Relaxed point defects in GaAu3Al8 (Pm-3m)

Each is one defect in a periodic cell, named by the atoms that it adds and removes. Nearby atoms may have rearranged, and its site needn't be the most stable one. Unless it was free, the lattice is the bulk crystal's, which may come from another functional.

One interstitial H atom (Al32Au12Ga4H), relaxed in r2SCAN with the lattice free:
49
Lattice="6.1141 6.1141 5.9681 -5.9925 5.9925 -5.9681 -5.9925 5.9925 5.9681" pbc="T T T"
Al -7.467 7.484 -4.43
Au -5.931 8.992 -2.968
Al -4.276 7.653 -1.593
Al -7.457 10.478 -1.501
Au -2.94 2.956 -0.009
H -4.786 7.142 -0.009
Au -8.973 8.989 -0.009
Au -2.803 9.125 -0.009
Ga -5.908 12.031 -0.009
Al -1.451 4.472 1.483
Al 1.596 4.51 1.534
Al -1.392 7.552 1.502
Al -10.438 10.454 1.538
Al -7.457 10.478 1.483
Al -4.377 10.536 1.502
Al -1.351 10.578 1.506
Al -7.419 13.525 1.534
Al -4.276 7.653 1.574
Au -2.937 5.998 2.95
Au -5.931 8.992 2.95
Au 0.13 9.046 2.977
Au -8.93 11.991 3
Au -2.883 12.059 2.977
Au -5.862 15.038 2.972
Al -4.445 4.462 4.411
Al 1.615 4.544 4.447
Al -7.467 7.484 4.411
Al -1.426 7.532 4.416
Al -4.397 10.503 4.416
Al -1.443 10.486 4.425
Al 1.663 10.556 4.446
Al -7.385 13.544 4.447
Al -1.373 13.592 4.446
Al -4.415 7.514 4.476
Al 1.648 7.586 4.475
Al -7.443 10.464 4.467
Al -4.343 13.577 4.475
Ga -5.941 5.988 5.959
Au -2.912 9.016 5.959
Ga -5.891 12.013 5.959
Ga 0.044 11.973 5.959
Al -4.415 7.514 7.441
Al 1.648 7.586 7.443
Al -4.343 13.577 7.443
Al -1.443 10.486 7.492
Al 1.663 10.556 7.472
Al -1.373 13.592 7.472
Au -2.883 12.059 8.94
Al -1.351 10.578 10.412
